Relaxed structures from a DFT study of the ligand transfer F* + SiCl2(CH3)2 → Cl* + SiFCl(CH3)2, which hands Cl to a top Sn atom (originally bonded to 6 F) on SnF4(001)

They can include metastable forms and reference structures, such as a clean host or a free molecule. Learned potentials proposed many of the starting structures, and made any amorphous part.

A slab (C2Cl2F120H6SiSn30), relaxed in r2SCAN+rVV10 with the first 40 atoms held:
161
Lattice="12.8433 0 0 0.0001 12.8432 0 0 0 30" pbc="T T F"
F 6.421 -0.001 6
F 2.568 1.284 6
F 11.558 2.568 6
F 7.705 3.852 6
F 3.853 5.136 6
F 0 6.421 6
F 8.99 7.705 6
F 5.137 8.99 6
F 1.284 10.274 6
F 10.274 11.558 6
Sn 6.421 -0.001 7.871
F 4.495 0.642 7.851
F 10.916 0.641 7.852
Sn 2.568 1.284 7.872
F 0.641 1.926 7.852
F 7.064 1.926 7.851
Sn 11.558 2.568 7.872
F 3.21 3.21 7.852
F 9.632 3.211 7.852
Sn 7.705 3.852 7.872
F 5.779 4.495 7.852
F 12.201 4.494 7.852
Sn 3.852 5.137 7.872
F 1.926 5.779 7.852
F 8.348 5.779 7.852
Sn -0.001 6.421 7.871
F 4.495 7.063 7.851
F 10.916 7.063 7.852
Sn 8.99 7.705 7.872
F 0.642 8.347 7.852
F 7.063 8.348 7.852
Sn 5.137 8.989 7.872
F 3.21 9.632 7.852
F 9.633 9.632 7.852
Sn 1.284 10.274 7.872
F 5.779 10.916 7.852
F 12.201 10.916 7.852
Sn 10.274 11.558 7.872
F 1.927 12.2 7.852
F 8.348 12.2 7.852
F -0.001 -0.001 9.815
F 6.422 0 9.761
F 2.568 1.284 9.761
F 8.991 1.283 9.814
F 5.137 2.568 9.815
F 11.559 2.568 9.761
F 1.285 3.853 9.814
F 7.705 3.852 9.761
F 3.853 5.137 9.761
F 10.275 5.137 9.814
F 0 6.421 9.761
F 6.421 6.421 9.814
F 2.568 7.705 9.815
F 8.99 7.706 9.761
F 5.137 8.989 9.761
F 11.559 8.99 9.813
F 1.284 10.274 9.761
F 7.706 10.274 9.816
F 3.853 11.558 9.82
F 10.274 11.558 9.761
Sn 0.001 -0.001 11.705
F 4.495 0.641 11.705
F 10.917 0.642 11.706
Sn 8.991 1.284 11.704
F 0.644 1.925 11.705
F 7.063 1.924 11.705
Sn 5.137 2.567 11.704
F 3.21 3.207 11.705
F 9.633 3.21 11.703
Sn 1.284 3.852 11.704
F 5.779 4.494 11.704
F 12.201 4.493 11.703
Sn 10.275 5.137 11.704
F 1.927 5.779 11.705
F 8.349 5.78 11.703
Sn 6.422 6.421 11.704
F 4.496 7.066 11.706
F 10.918 7.063 11.703
Sn 2.569 7.706 11.705
F 0.643 8.349 11.706
F 7.061 8.348 11.708
Sn 11.559 8.99 11.703
F 3.212 9.632 11.705
F 9.632 9.632 11.705
Sn 7.706 10.274 11.706
F 5.779 10.915 11.706
F 12.203 10.915 11.706
Sn 3.853 11.558 11.71
F 1.927 12.2 11.704
F 8.345 12.201 11.705
F 0.004 -0.001 13.595
F 8.987 1.284 13.594
F 5.136 2.565 13.594
F 11.559 2.57 13.648
F 1.286 3.848 13.594
F 7.708 3.856 13.641
F 3.853 5.136 13.642
F 10.275 5.136 13.594
F 6.42 6.423 13.594
F 12.841 6.413 13.644
F 2.569 7.707 13.595
F 8.996 7.707 13.644
F 11.563 8.99 13.593
F 7.703 10.275 13.596
F 3.852 11.559 13.601
F 10.271 11.56 13.643
F 2.573 1.267 13.652
F 5.124 9.005 13.66
F 1.307 10.283 13.651
F 6.408 12.835 13.652
Sn 6.425 0.002 15.541
Sn 2.567 1.283 15.541
F 0.642 1.921 15.549
F 7.062 1.931 15.543
Sn 11.558 2.567 15.537
F 3.215 3.207 15.549
Sn 7.707 3.855 15.531
Sn 3.854 5.136 15.532
F 8.349 5.781 15.549
Sn 0.001 6.419 15.534
Sn 8.992 7.707 15.534
F 0.648 8.343 15.536
F 7.066 8.351 15.543
Sn 5.138 8.99 15.55
Sn 1.282 10.271 15.54
F 12.203 10.922 15.534
Sn 10.275 11.559 15.533
F 4.492 0.638 15.585
F 10.914 0.643 15.552
F 9.633 3.21 15.557
F 5.78 4.497 15.551
F 12.201 4.493 15.561
F 1.926 5.773 15.552
F 4.489 7.064 15.551
F 10.918 7.063 15.557
F 3.211 9.637 15.602
F 9.637 9.632 15.553
F 5.775 10.919 15.591
F 1.93 12.197 15.597
F 8.348 12.196 15.551
F 6.447 0.029 17.412
F 2.554 1.318 17.416
F 11.572 2.56 17.408
F 7.709 3.86 17.402
F 3.851 5.126 17.404
F 0.009 6.429 17.405
F 8.986 7.708 17.405
F 5.164 8.946 17.421
F 1.217 10.247 17.411
F 10.285 11.558 17.404
H 4.168 12.164 18.198
H 2.76 11.362 18.933
H 4.377 10.658 19.112
C 3.818 11.593 19.061
H 3.511 2.006 19.809
H 2.086 1.183 20.461
C 3.154 1.357 20.609
Si 4.07 12.597 20.595
Cl 6.083 0.132 20.807
H 3.293 1.871 21.561
Cl 3.471 11.47 22.207

A slab (C2Cl2F120H6SiSn30), relaxed in r2SCAN+rVV10 with the first 40 atoms held:
161
Lattice="12.8433 0 0 0.0001 12.8432 0 0 0 30" pbc="T T F"
F 6.421 -0.001 6
F 2.568 1.284 6
F 11.558 2.568 6
F 7.705 3.852 6
F 3.853 5.136 6
F 0 6.421 6
F 8.99 7.705 6
F 5.137 8.99 6
F 1.284 10.274 6
F 10.274 11.558 6
Sn 6.421 -0.001 7.871
F 4.495 0.642 7.851
F 10.916 0.641 7.852
Sn 2.568 1.284 7.872
F 0.641 1.926 7.852
F 7.064 1.926 7.851
Sn 11.558 2.568 7.872
F 3.21 3.21 7.852
F 9.632 3.211 7.852
Sn 7.705 3.852 7.872
F 5.779 4.495 7.852
F 12.201 4.494 7.852
Sn 3.852 5.137 7.872
F 1.926 5.779 7.852
F 8.348 5.779 7.852
Sn -0.001 6.421 7.871
F 4.495 7.063 7.851
F 10.916 7.063 7.852
Sn 8.99 7.705 7.872
F 0.642 8.347 7.852
F 7.063 8.348 7.852
Sn 5.137 8.989 7.872
F 3.21 9.632 7.852
F 9.633 9.632 7.852
Sn 1.284 10.274 7.872
F 5.779 10.916 7.852
F 12.201 10.916 7.852
Sn 10.274 11.558 7.872
F 1.927 12.2 7.852
F 8.348 12.2 7.852
F -0.001 0 9.812
F 6.421 -0.001 9.761
F 2.568 1.284 9.761
F 8.99 1.284 9.817
F 5.136 2.569 9.813
F 11.558 2.569 9.761
F 1.284 3.853 9.813
F 7.705 3.853 9.761
F 3.853 5.137 9.761
F 10.273 5.137 9.818
F -0.001 6.421 9.761
F 6.422 6.421 9.818
F 2.568 7.706 9.815
F 8.99 7.705 9.761
F 5.137 8.99 9.761
F 11.558 8.989 9.815
F 1.284 10.274 9.761
F 7.706 10.273 9.816
F 3.852 11.558 9.811
F 10.275 11.558 9.761
Sn 12.842 0 11.701
F 4.497 0.641 11.701
F 10.916 0.643 11.705
Sn 8.989 1.284 11.707
F 0.639 1.927 11.703
F 7.064 1.928 11.703
Sn 5.137 2.569 11.703
F 3.211 3.213 11.704
F 9.63 3.211 11.706
Sn 1.283 3.853 11.703
F 5.781 4.494 11.708
F 12.2 4.496 11.706
Sn 10.273 5.137 11.708
F 1.926 5.779 11.704
F 8.347 5.778 11.709
Sn 6.421 6.422 11.707
F 4.495 7.064 11.705
F 10.914 7.064 11.708
Sn 2.568 7.706 11.704
F 0.641 8.347 11.704
F 7.065 8.348 11.708
Sn 11.558 8.99 11.704
F 3.213 9.631 11.704
F 9.631 9.631 11.707
Sn 7.705 10.275 11.706
F 5.779 10.915 11.704
F 12.198 10.917 11.704
Sn 3.852 11.559 11.7
F 1.925 12.2 11.702
F 8.347 12.201 11.702
F 6.433 0.005 13.64
F 12.84 0.002 13.591
F 2.571 1.286 13.633
F 8.986 1.283 13.597
F 5.139 2.566 13.593
F 11.542 2.573 13.649
F 1.283 3.852 13.593
F 3.853 5.141 13.647
F 10.271 5.136 13.598
F 6.421 6.418 13.597
F 12.842 6.424 13.649
F 2.569 7.704 13.594
F 5.142 8.982 13.65
F 11.556 8.992 13.594
F 1.289 10.27 13.637
F 7.704 10.279 13.596
F 3.858 11.562 13.59
F 10.259 11.566 13.645
F 7.712 3.842 13.66
F 8.983 7.706 13.659
F 4.496 0.645 15.546
Sn 2.566 1.284 15.523
F 0.641 1.925 15.537
Sn 11.559 2.571 15.539
F 3.21 3.21 15.547
Sn 7.704 3.852 15.55
Sn 3.851 5.136 15.537
Sn -0.001 6.424 15.539
Sn 8.989 7.707 15.549
Sn 5.135 8.989 15.54
F 3.21 9.632 15.545
Sn 1.285 10.275 15.527
F 5.781 10.916 15.545
F 12.204 10.917 15.529
Sn 10.277 11.559 15.534
F 1.931 12.201 15.54
Sn 6.419 12.84 15.529
F 10.912 0.648 15.56
F 7.066 1.921 15.581
F 9.63 3.21 15.591
F 5.777 4.49 15.553
F 12.198 4.498 15.552
F 1.926 5.779 15.558
F 8.348 5.777 15.566
F 4.495 7.062 15.568
F 10.916 7.067 15.559
F 0.644 8.348 15.557
F 7.059 8.346 15.574
F 9.624 9.636 15.56
F 8.347 12.206 15.587
F 2.563 1.284 17.394
F 11.593 2.576 17.411
F 7.681 3.863 17.423
F 3.855 5.124 17.408
F 0 6.419 17.409
F 8.993 7.702 17.419
F 5.117 9.011 17.411
F 1.284 10.287 17.398
F 10.317 11.554 17.403
F 6.388 12.827 17.405
H 8.641 0.784 18.191
H 10.147 1.143 19.06
C 9.059 1.185 19.117
H 8.753 2.228 19.218
H 6.112 12.676 19.883
Cl 9.043 11.076 20.302
Si 8.442 0.187 20.55
C 6.61 0.214 20.776
H 6.264 1.233 20.959
H 6.321 12.437 21.625
Cl 9.335 0.905 22.259

A slab (C2Cl2F120H6SiSn30), relaxed in r2SCAN+rVV10 with the first 40 atoms held:
161
Lattice="12.8433 0 0 0.0001 12.8432 0 0 0 30" pbc="T T F"
F 6.421 -0.001 6
F 2.568 1.284 6
F 11.558 2.568 6
F 7.705 3.852 6
F 3.853 5.136 6
F 0 6.421 6
F 8.99 7.705 6
F 5.137 8.99 6
F 1.284 10.274 6
F 10.274 11.558 6
Sn 6.421 -0.001 7.871
F 4.495 0.642 7.851
F 10.916 0.641 7.852
Sn 2.568 1.284 7.872
F 0.641 1.926 7.852
F 7.064 1.926 7.851
Sn 11.558 2.568 7.872
F 3.21 3.21 7.852
F 9.632 3.211 7.852
Sn 7.705 3.852 7.872
F 5.779 4.495 7.852
F 12.201 4.494 7.852
Sn 3.852 5.137 7.872
F 1.926 5.779 7.852
F 8.348 5.779 7.852
Sn -0.001 6.421 7.871
F 4.495 7.063 7.851
F 10.916 7.063 7.852
Sn 8.99 7.705 7.872
F 0.642 8.347 7.852
F 7.063 8.348 7.852
Sn 5.137 8.989 7.872
F 3.21 9.632 7.852
F 9.633 9.632 7.852
Sn 1.284 10.274 7.872
F 5.779 10.916 7.852
F 12.201 10.916 7.852
Sn 10.274 11.558 7.872
F 1.927 12.2 7.852
F 8.348 12.2 7.852
F 6.42 -0.001 9.761
F 12.838 0.001 9.819
F 2.567 1.284 9.762
F 8.99 1.284 9.844
F 5.138 2.567 9.812
F 11.558 2.569 9.761
F 1.28 3.851 9.812
F 7.704 3.852 9.761
F 3.853 5.135 9.761
F 10.272 5.133 9.821
F 6.422 6.418 9.81
F 12.841 6.42 9.761
F 2.566 7.704 9.809
F 8.99 7.705 9.762
F 5.137 8.99 9.761
F 11.556 8.991 9.812
F 1.282 10.275 9.761
F 7.707 10.276 9.812
F 3.852 11.56 9.805
F 10.274 11.558 9.761
Sn 12.84 -0.001 11.709
F 4.501 0.638 11.704
F 10.914 0.643 11.721
Sn 8.988 1.283 11.735
F 0.627 1.93 11.709
F 7.063 1.93 11.713
Sn 5.136 2.567 11.701
F 3.209 3.211 11.698
F 9.634 3.208 11.721
Sn 1.282 3.852 11.702
F 5.785 4.492 11.709
F 12.196 4.486 11.713
Sn 10.272 5.135 11.711
F 1.918 5.78 11.697
F 8.342 5.766 11.71
Sn 6.419 6.421 11.7
F 4.492 7.059 11.693
F 10.916 7.062 11.702
Sn 2.566 7.704 11.7
F 0.641 8.35 11.698
F 7.064 8.346 11.696
Sn 11.557 8.989 11.702
F 3.21 9.631 11.693
F 9.634 9.641 11.71
Sn 7.704 10.274 11.702
F 5.779 10.921 11.702
F 12.19 10.919 11.711
Sn 3.85 11.557 11.694
F 1.924 12.199 11.697
F 8.35 12.199 11.713
F 2.557 1.284 13.618
F 8.983 1.281 13.627
F 5.13 2.57 13.59
F 1.278 3.853 13.592
F 10.277 5.139 13.6
F 3.831 5.153 13.63
F 0.004 6.433 13.64
F 6.416 6.419 13.589
F 2.567 7.707 13.589
F 8.988 7.693 13.626
F 5.123 8.97 13.622
F 11.559 8.992 13.591
F 1.292 10.269 13.634
F 7.697 10.267 13.59
F 3.855 11.555 13.584
F 0.004 12.839 13.598
F 6.474 0.021 13.662
F 11.509 2.54 13.703
F 7.738 3.809 13.697
F 10.251 11.613 13.696
F 4.496 0.652 15.492
Sn 2.569 1.283 15.508
F 0.643 1.909 15.54
F 3.195 3.214 15.533
F 5.768 4.493 15.5
F 12.194 4.503 15.525
Sn 3.849 5.136 15.52
F 8.362 5.777 15.544
Sn 12.839 6.423 15.53
Sn 8.986 7.705 15.516
F 7.054 8.333 15.534
Sn 5.134 8.989 15.512
F 9.616 9.63 15.504
Sn 1.282 10.276 15.524
F 5.781 10.91 15.494
F 12.207 10.926 15.527
F 1.94 12.197 15.545
Sn 6.418 12.84 15.55
F 7.03 1.929 15.641
Sn 11.56 2.57 15.591
Sn 7.699 3.853 15.585
F 1.925 5.785 15.566
F 4.487 7.066 15.568
F 10.916 7.075 15.553
F 0.642 8.349 15.557
F 3.208 9.627 15.551
Sn 10.272 11.555 15.584
F 8.329 12.163 15.649
F 10.93 0.633 15.669
F 9.63 3.22 15.673
F 2.605 1.28 17.382
F 7.58 4.002 17.446
F 3.869 5.115 17.393
F 12.835 6.418 17.402
F 8.976 7.731 17.389
F 5.157 9.025 17.386
F 1.281 10.282 17.397
F 10.34 11.363 17.445
F 6.235 12.75 17.416
F 11.712 2.652 17.451
Cl 9.008 1.282 18.187
H 7.366 11.323 19.158
H 5.904 1.314 19.491
H 9.035 11.176 19.744
C 8.062 11.629 19.94
Si 8.198 0.623 19.994
C 6.628 1.551 20.272
H 6.813 2.626 20.264
H 7.693 11.255 20.897
H 6.198 1.282 21.239
Cl 9.563 1.15 21.437
